Relaxed crystal structures

KV2F6 (P4/mmm), relaxed in r2SCAN+U:
{"group": "P4/mmm", "cell": {"a": 4.022, "c": 7.962}, "sites": [["K", "1a", 0, 0, 0], ["V", "2h", 0.5, 0.5, 0.2581], ["F", "1c", 0.5, 0.5, 0], ["F", "1d", 0.5, 0.5, 0.5], ["F", "4i", 0, 0.5, 0.237]]}

K3Sc2V2F13 (I4/mmm), relaxed in r2SCAN+U:
{"group": "I4/mmm", "cell": {"a": 4.091, "c": 32.172}, "sites": [["K", "2b", 0.5, 0.5, 0], ["K", "4e", 0.5, 0.5, 0.1261], ["V", "4e", 0, 0, 0.0645], ["Sc", "4e", 0, 0, 0.1969], ["F", "2a", 0, 0, 0], ["F", "8g", 0, 0.5, 0.0639], ["F", "4e", 0, 0, 0.1292], ["F", "8g", 0, 0.5, 0.1844], ["F", "4e", 0, 0, 0.2547]]}

K3Ti2V2F13 (I4/mmm), relaxed in r2SCAN+U:
{"group": "I4/mmm", "cell": {"a": 4.089, "c": 31.995}, "sites": [["K", "2b", 0.5, 0.5, 0], ["K", "4e", 0.5, 0.5, 0.1278], ["V", "4e", 0, 0, 0.0647], ["Ti", "4e", 0, 0, 0.1949], ["F", "2a", 0, 0, 0], ["F", "8g", 0, 0.5, 0.0642], ["F", "4e", 0, 0, 0.1299], ["F", "8g", 0, 0.5, 0.1839], ["F", "4e", 0, 0, 0.2505]]}

Cs2VF7 (P4/nmm), relaxed in r2SCAN+U:
{"group": "P4/nmm", "origin": 2, "cell": {"a": 5.801, "c": 12.515}, "sites": [["Cs", "4f", 0.75, 0.25, 0.1569], ["V", "2c", 0.25, 0.25, 0.3635], ["F", "2c", 0.25, 0.25, 0.2099], ["F", "2c", 0.25, 0.25, 0.5], ["F", "2c", 0.25, 0.25, 0.9176], ["F", "8j", 0.0347, 0.0347, 0.3495]]}
